Relaxed structures: Pbcn FeAl3Si2(001) on Pm-3m BaZrO3(100)

1 cell of FeAl3Si2(001) on 2 of BaZrO3(100), with [010] along [011]; the film is strained by −1.3% and −1.4% in the plane and +0.8% along its normal. The learned potential PET-MAD placed the film on the substrate, for up to three pairs of terminations. DFT then relaxed up to 6 Å on each side of the interface, with the rest of the substrate held and the rest of the film rigid, and the same atoms of each slab alone.

The interface (18 Al, 10 Ba, 6 Fe, 30 O, 12 Si and 10 Zr atoms), relaxed in r2SCAN+rVV10:
86
Lattice="4.1947 4.1947 0 -4.1947 4.1947 0 0 0 48" pbc="T T F"
O 0.002 2.095 7.285
O -2.094 4.192 7.286
O 2.101 4.192 7.286
Zr -2.099 6.288 7.312
O 0.002 6.289 7.285
Zr 2.095 6.288 7.312
Ba -0.002 4.192 9.22
Ba 4.193 4.192 9.22
O -2.095 2.096 9.295
O -2.095 6.29 9.295
O 0.001 2.095 11.406
Zr 2.095 2.096 11.415
O -2.094 4.194 11.407
O 2.1 4.194 11.407
O 0.001 6.289 11.406
Zr 2.095 6.291 11.415
Ba 0 0 13.49
O -2.097 2.097 13.49
O 2.097 2.097 13.49
Ba 0 4.195 13.49
Zr -2.097 2.097 15.587
O 0 2.097 15.587
Zr 2.097 2.097 15.587
O -2.097 4.195 15.587
O 2.097 4.195 15.587
O 0 6.292 15.587
Ba 0 0 17.685
O -2.097 2.097 17.685
O 2.097 2.097 17.685
Ba 0 4.195 17.685
Zr -2.097 2.097 19.782
O 0 2.097 19.782
Zr 2.097 2.097 19.782
O -2.097 4.195 19.782
O 2.097 4.195 19.782
O 0 6.292 19.782
Ba -0.001 0.004 21.872
O 2.077 2.11 21.88
Ba 0.004 4.194 21.872
O 2.109 6.273 21.88
O -2.045 4.194 23.919
O -0.002 6.345 23.92
Zr -2.1 2.106 23.97
O -0.002 2.057 23.987
O 2.056 4.194 23.987
Zr -2.091 6.29 23.97
Ba 0.009 0.024 26.002
Ba 0.024 4.206 26
O -2.066 6.21 26.091
O 2.013 6.326 26.091
Al -2.047 6.23 27.893
Al 2.034 6.346 27.893
Al 0.007 2.938 29.193
Al 2.931 4.205 29.194
Si -2.861 4.202 29.28
Si 0.003 5.534 29.278
Fe -2.103 6.261 30.309
Fe 2.062 6.292 30.309
Si -0.047 1.341 31.148
Si 1.336 4.153 31.15
Al -1.236 4.152 31.289
Al -0.048 7.157 31.29
Al -2.171 6.194 32.635
Al 1.995 6.225 32.634
Al -0.132 1.045 33.943
Al 1.047 4.069 33.948
Si -1.509 4.06 34.11
Si -0.136 6.88 34.11
Fe 1.946 1.951 35.017
Fe 1.945 6.146 35.016
Si -0.135 2.681 35.923
Si 2.687 4.062 35.924
Al -3.149 4.072 36.087
Al -0.133 5.238 36.086
Al 1.985 1.995 37.372
Al 1.988 6.183 37.368
Al -0.091 3.004 38.621
Al 2.998 4.111 38.622
Si -2.848 4.136 38.817
Si -0.068 5.544 38.817
Fe 2.054 2.103 39.709
Fe 2.096 6.255 39.704
Si -0.019 1.304 40.501
Si 1.297 4.186 40.501
Al -1.27 4.187 40.774
Al -0.011 7.127 40.77

The strained slab of Pbcn FeAl3Si2(001) alone (18 Al, 6 Fe and 12 Si atoms), relaxed in r2SCAN+rVV10:
36
Lattice="4.1947 4.1947 0 -4.1947 4.1947 0 0 0 26.88" pbc="T T F"
Al -1.842 5.952 6.965
Al 1.734 6.565 6.966
Al 0.009 2.923 8.237
Al 2.9 4.226 8.236
Si -2.966 4.24 8.595
Si 0.023 5.446 8.598
Fe -2.106 6.261 9.455
Fe 2.043 6.306 9.455
Si -0.077 1.404 10.296
Si 1.381 4.141 10.297
Al -1.213 4.125 10.491
Al -0.093 7.2 10.492
Al -2.197 6.188 11.788
Al 1.97 6.217 11.787
Al -0.146 1.05 13.073
Al 1.033 4.075 13.078
Si -1.523 4.066 13.239
Si -0.15 6.885 13.24
Fe 1.932 1.957 14.147
Fe 1.931 6.151 14.145
Si -0.149 2.687 15.053
Si 2.673 4.068 15.054
Al -3.163 4.078 15.216
Al -0.147 5.243 15.215
Al 1.971 2.001 16.502
Al 1.974 6.188 16.498
Al -0.106 3.01 17.751
Al 2.984 4.116 17.752
Si -2.862 4.142 17.947
Si -0.082 5.55 17.947
Fe 2.04 2.109 18.838
Fe 2.082 6.26 18.834
Si -0.033 1.31 19.631
Si 1.283 4.192 19.631
Al -1.284 4.193 19.904
Al -0.025 7.132 19.9

The interface (18 Al, 10 Ba, 6 Fe, 30 O, 12 Si and 10 Zr atoms), relaxed in r2SCAN+rVV10:
86
Lattice="4.1947 4.1947 0 -4.1947 4.1947 0 0 0 48" pbc="T T F"
O 2.089 2.092 7.144
O 2.089 6.287 7.144
Ba -4.188 4.197 7.294
Ba 0.007 4.197 7.294
Zr -2.097 2.097 9.186
O -0.001 2.091 9.211
O -2.1 4.192 9.211
O 2.095 4.192 9.211
Zr -2.097 6.291 9.186
O -0.001 6.285 9.211
O -2.098 6.291 11.336
O 2.097 6.29 11.336
Ba -4.195 4.194 11.359
Ba 0 4.194 11.359
Zr -2.097 2.097 13.426
O 0 2.097 13.426
Zr 2.097 2.097 13.426
O -2.097 4.195 13.426
O 2.097 4.195 13.426
O 0 6.292 13.426
Ba 0 0 15.523
O -2.097 2.097 15.523
O 2.097 2.097 15.523
Ba 0 4.195 15.523
Zr -2.097 2.097 17.62
O 0 2.097 17.62
Zr 2.097 2.097 17.62
O -2.097 4.195 17.62
O 2.097 4.195 17.62
O 0 6.292 17.62
Ba 0 0 19.718
O -2.097 2.097 19.718
O 2.097 2.097 19.718
Ba 0 4.195 19.718
O -2.116 4.196 21.736
O 0.001 6.274 21.736
Zr -2.092 6.282 21.811
Zr 2.087 6.298 21.811
O 0.001 2.121 21.864
O 2.121 4.196 21.864
O -2.231 2.256 23.917
Ba -0.041 4.204 23.868
O -1.941 6.158 23.917
Ba 0.008 8.349 23.868
O 0.019 2.035 25.635
O 2.033 4.215 25.632
Zr 2.005 2.167 25.975
Zr 2.165 6.2 25.975
O -1.752 4.245 26.094
O 0.049 6.639 26.094
Al -1.271 4.226 27.859
Al 0.029 7.121 27.859
Si 0.034 1.269 28.299
Si 1.268 4.231 28.299
Fe -2.058 2.092 29.001
Fe 2.09 2.139 29.001
Si -2.775 4.163 29.909
Si -0.034 5.616 29.909
Al -0.062 3.045 30.105
Al 3.043 4.135 30.106
Al 2.028 2.035 31.36
Al 2.034 6.226 31.361
Al -3.079 4.114 32.639
Al -0.083 5.309 32.636
Si -0.084 2.736 32.813
Si 2.738 4.111 32.813
Fe 1.997 2.002 33.719
Fe 1.998 6.197 33.72
Si -1.455 4.113 34.627
Si -0.082 6.927 34.627
Al -0.081 1.094 34.789
Al 1.098 4.124 34.79
Al -2.142 6.221 36.072
Al 2.023 6.254 36.075
Al -1.116 4.153 37.339
Al -0.046 7.285 37.337
Si -0.013 1.455 37.554
Si 1.451 4.186 37.55
Fe -2.074 2.166 38.413
Fe -2.034 6.321 38.414
Si -2.865 4.272 39.207
Si 0.073 5.529 39.196
Al 0.069 2.966 39.617
Al 2.962 4.264 39.619
Al -1.771 5.947 40.888
Al 1.754 6.598 40.879

The strained slab of Pbcn FeAl3Si2(001) alone (18 Al, 6 Fe and 12 Si atoms), relaxed in r2SCAN+rVV10:
36
Lattice="4.1947 4.1947 0 -4.1947 4.1947 0 0 0 26.88" pbc="T T F"
Al -1.262 4.241 6.963
Al 0.039 7.135 6.963
Si 0.044 1.329 7.253
Si 1.321 4.246 7.253
Fe -2.054 2.103 8.054
Fe 2.096 2.149 8.054
Si -2.798 4.184 8.932
Si -0.018 5.599 8.931
Al -0.035 3.035 9.101
Al 3.028 4.167 9.101
Al 2.033 2.05 10.376
Al 2.043 6.236 10.377
Al -3.09 4.119 11.649
Al -0.084 5.304 11.646
Si -0.09 2.735 11.827
Si 2.731 4.11 11.827
Fe 1.99 2.001 12.733
Fe 1.992 6.196 12.734
Si -1.462 4.112 13.641
Si -0.089 6.926 13.64
Al -0.088 1.093 13.802
Al 1.092 4.123 13.803
Al -2.148 6.22 15.086
Al 2.016 6.253 15.088
Al -1.122 4.152 16.352
Al -0.053 7.284 16.35
Si -0.019 1.454 16.567
Si 1.445 4.186 16.564
Fe -2.081 2.165 17.427
Fe -2.04 6.32 17.428
Si -2.872 4.271 18.22
Si 0.067 5.528 18.209
Al 0.062 2.965 18.631
Al 2.955 4.263 18.633
Al -1.778 5.946 19.901
Al 1.747 6.597 19.893

The interface (18 Al, 10 Ba, 6 Fe, 30 O, 12 Si and 10 Zr atoms), relaxed in r2SCAN+rVV10:
86
Lattice="4.1947 4.1947 0 -4.1947 4.1947 0 0 0 48" pbc="T T F"
O 2.089 2.092 6.925
O 2.089 6.287 6.925
Ba -4.188 4.197 7.075
Ba 0.007 4.197 7.075
Zr -2.097 2.097 8.967
O -0.001 2.091 8.992
O -2.1 4.192 8.992
O 2.095 4.192 8.992
Zr -2.097 6.291 8.967
O -0.001 6.285 8.992
Ba -4.195 4.194 11.14
Ba 0 4.194 11.14
O -2.098 6.291 11.117
O 2.097 6.29 11.117
Zr -2.097 2.097 13.207
O 0 2.097 13.207
Zr 2.097 2.097 13.207
O -2.097 4.195 13.207
O 2.097 4.195 13.207
O 0 6.292 13.207
Ba 0 0 15.304
O -2.097 2.097 15.304
O 2.097 2.097 15.304
Ba 0 4.195 15.304
Zr -2.097 2.097 17.402
O 0 2.097 17.402
Zr 2.097 2.097 17.402
O -2.097 4.195 17.402
O 2.097 4.195 17.402
O 0 6.292 17.402
Ba 0 0 19.499
O -2.097 2.097 19.499
O 2.097 2.097 19.499
Ba 0 4.195 19.499
O -2.026 4.192 21.508
O 0.011 6.34 21.548
Zr -2.089 2.103 21.59
O 0.007 2.068 21.627
O 2.083 4.199 21.647
Zr -2.068 6.292 21.617
Ba 0.001 4.195 23.541
Ba -4.054 4.23 23.582
O -2.076 6.092 23.716
O 1.941 6.44 23.719
O 2.5 4.142 25.287
O -0.054 2.538 25.63
Zr 2.074 6.007 25.803
Zr 2.093 2.244 25.919
O -0.032 5.539 26.052
O -2.269 4.074 26.215
Al -0.426 3.845 26.89
Al -2.796 4.521 28.077
Al 0.176 6.005 28.286
Si 1.515 3.054 28.415
Si -1.399 1.726 28.5
Fe -0.593 3.826 29.273
Fe 3.559 3.819 29.292
Si -2.712 3.114 30.178
Si -1.386 5.865 30.222
Al 0.314 1.67 30.334
Al 1.446 4.712 30.357
Al -0.658 3.731 31.643
Al 3.523 3.737 31.632
Al -1.608 5.808 32.931
Al 1.407 6.978 32.926
Si 0.031 1.604 33.093
Si 1.404 4.423 33.093
Fe -0.709 3.69 34
Fe 3.484 3.69 33.999
Si -2.79 4.42 34.907
Si 0.032 5.801 34.907
Al -1.609 1.616 35.07
Al 1.406 2.782 35.069
Al -0.677 3.745 36.345
Al 3.538 3.733 36.368
Al 0.361 5.845 37.623
Al -2.721 4.734 37.657
Si 1.476 3.097 37.831
Si -1.294 1.703 37.853
Fe -0.577 3.832 38.644
Fe 3.631 3.813 38.706
Si -1.332 5.972 39.533
Si -2.735 3.043 39.572
Al 1.568 4.649 39.84
Al 0.272 1.677 39.857
Al -0.841 3.94 41.076

The strained slab of Pbcn FeAl3Si2(001) alone (18 Al, 6 Fe and 12 Si atoms), relaxed in r2SCAN+rVV10:
36
Lattice="4.1947 4.1947 0 -4.1947 4.1947 0 0 0 28" pbc="T T F"
Al -0.41 3.525 6.891
Al -2.697 4.654 8.174
Al 0.28 5.969 8.171
Si -1.358 1.668 8.443
Si 1.62 3.006 8.458
Fe -0.544 3.812 9.328
Fe 3.635 3.821 9.292
Si -2.662 3.089 10.156
Si -1.262 5.865 10.168
Al 0.345 1.673 10.342
Al 1.495 4.704 10.357
Al -0.615 3.71 11.647
Al 3.575 3.738 11.635
Al -2.751 2.775 12.927
Al -1.571 5.799 12.931
Si 0.067 1.595 13.093
Si 1.44 4.415 13.093
Fe -0.672 3.681 14
Fe 3.521 3.681 13.999
Si -2.753 4.411 14.907
Si 0.069 5.792 14.908
Al -1.572 1.608 15.07
Al 1.443 2.773 15.069
Al -0.64 3.736 16.346
Al 3.574 3.724 16.368
Al 0.398 5.836 17.623
Al -2.685 4.726 17.658
Si 1.512 3.088 17.831
Si -1.257 1.694 17.853
Fe -0.54 3.823 18.645
Fe 3.668 3.804 18.706
Si -1.295 5.963 19.533
Si -2.698 3.035 19.572
Al 1.605 4.64 19.841
Al 0.309 1.668 19.857
Al -0.804 3.931 21.076
